Relaxed crystal structures

ZnGeSbAs (Cc), relaxed in r2SCAN+rVV10:
{"group": "Cc", "cell": {"a": 8.312, "b": 8.308, "c": 7.1, "beta": 125.27}, "sites": [["Zn", "4a", 0, 0.1388, 0], ["Ge", "4a", 0.0263, 0.3865, 0.4998], ["Sb", "4a", 0.1385, 0.1232, 0.7507], ["As", "4a", 0.1403, 0.3746, 0.2494]]}

ZnSnBiAs (Cc), relaxed in r2SCAN+rVV10:
{"group": "Cc", "cell": {"a": 8.705, "b": 8.725, "c": 7.505, "beta": 125.13}, "sites": [["Zn", "4a", 0, 0.1547, 0], ["Sn", "4a", 0.0358, 0.3833, 0.5039], ["Bi", "4a", 0.1304, 0.1038, 0.7529], ["As", "4a", 0.1575, 0.3679, 0.2522]]}

ZnPbSbAs (Cc), relaxed in r2SCAN+rVV10:
{"group": "Cc", "cell": {"a": 8.687, "b": 8.696, "c": 7.559, "beta": 125.05}, "sites": [["Zn", "4a", 0, 0.141, 0], ["Pb", "4a", 0.0259, 0.3831, 0.5011], ["Sb", "4a", 0.1197, 0.1041, 0.7517], ["As", "4a", 0.1563, 0.3571, 0.2488]]}
